Relaxed structures: GaAs0.75P0.25/Al0.25Ga0.75As0.375P0.625 on GaAs(001)

Each layer is strained to the substrate's lattice, and an alloy is one quasirandom cell.

A superlattice of the two layers (Al5As29Ga43P19), relaxed in r2SCAN:
96
Lattice="7.9917 0 0 0 7.9917 0 0 0 32.8372" pbc="T T T"
Ga 3.996 0.042 0.668
Ga 4.036 3.964 0.741
Ga 0 7.986 0.712
Ga 7.946 4.005 0.789
As 2.012 4 2.132
P 5.975 4.001 2.113
As 2.014 7.991 2.108
As 5.978 7.989 2.088
Ga 5.989 2.04 3.444
Ga 2.001 1.997 3.515
Ga 2.055 5.997 3.539
Ga 5.939 5.954 3.473
As 4.021 2.001 4.883
As 7.965 2.002 4.876
P 4.022 5.99 4.88
As 7.968 5.991 4.858
Ga 4.045 4.041 6.245
Ga 4.052 7.946 6.24
Ga 7.941 4.002 6.274
Ga 7.934 7.986 6.267
As 2.003 4.004 7.612
P 5.987 4.005 7.617
As 2.003 7.983 7.612
P 5.988 7.983 7.616
Ga 5.987 1.996 8.926
Ga 5.994 5.995 8.938
Ga 2.003 2.003 9.009
Ga 1.997 5.988 9.02
As 4.021 2.002 10.38
As 7.966 2.002 10.381
As 4.021 5.989 10.38
As 7.966 5.989 10.381
Ga 4.052 3.996 11.793
Ga 7.934 4.002 11.802
Ga 4.009 7.99 11.774
Ga 7.978 7.984 11.782
As 2.003 4.004 13.144
P 5.987 4.004 13.168
As 2.003 7.979 13.173
As 5.988 7.981 13.196
Ga 2 2.011 14.541
Ga 5.991 2.055 14.517
Ga 5.953 5.934 14.564
Ga 2.039 5.975 14.59
As 4.002 2.021 15.93
As 7.986 2.025 15.931
P 4.003 5.962 15.929
As 7.985 5.965 15.947
Ga 4.006 7.941 17.243
Ga 7.985 0.006 17.298
Ga 3.996 4.036 17.337
Ga 0.002 3.988 17.389
P 2.016 3.995 18.684
P 5.978 3.996 18.682
As 2.018 7.99 18.664
As 5.977 7.989 18.678
Al 2.048 2.04 20.04
Ga 5.94 2.044 20.045
Ga 2 5.949 20.022
Ga 5.992 5.945 20.028
As 0.002 2.009 21.404
P 3.994 2.012 21.408
As 0 5.982 21.43
As 3.996 5.982 21.427
Al 0 0.007 22.81
Ga 3.998 0.054 22.768
Ga 3.997 3.944 22.787
Al 0.001 3.988 22.828
P 2.013 0.016 24.107
P 5.98 0.015 24.104
P 2.013 3.98 24.111
P 5.98 3.981 24.107
Al 2.006 2.003 25.439
Ga 5.988 2.003 25.442
Ga 2.051 5.989 25.396
Ga 5.94 5.99 25.396
P 0.002 2.01 26.744
P 3.997 2.008 26.75
P 3.996 5.984 26.753
As 7.991 5.984 26.752
Ga 3.994 0.003 28.035
Ga 0.003 0.055 28.077
Ga 7.99 3.943 28.131
Ga 3.999 3.993 28.089
As 5.981 0.017 29.448
P 2.013 3.977 29.43
P 5.981 3.978 29.432
As 2.013 0.019 29.466
Al 2.052 2.062 30.835
Ga 5.94 2.051 30.826
Ga 1.999 5.932 30.77
Ga 5.993 5.941 30.762
P 4.001 2.031 32.193
As 7.988 2.029 32.188
As 4 5.971 32.169
As 7.986 5.967 32.171
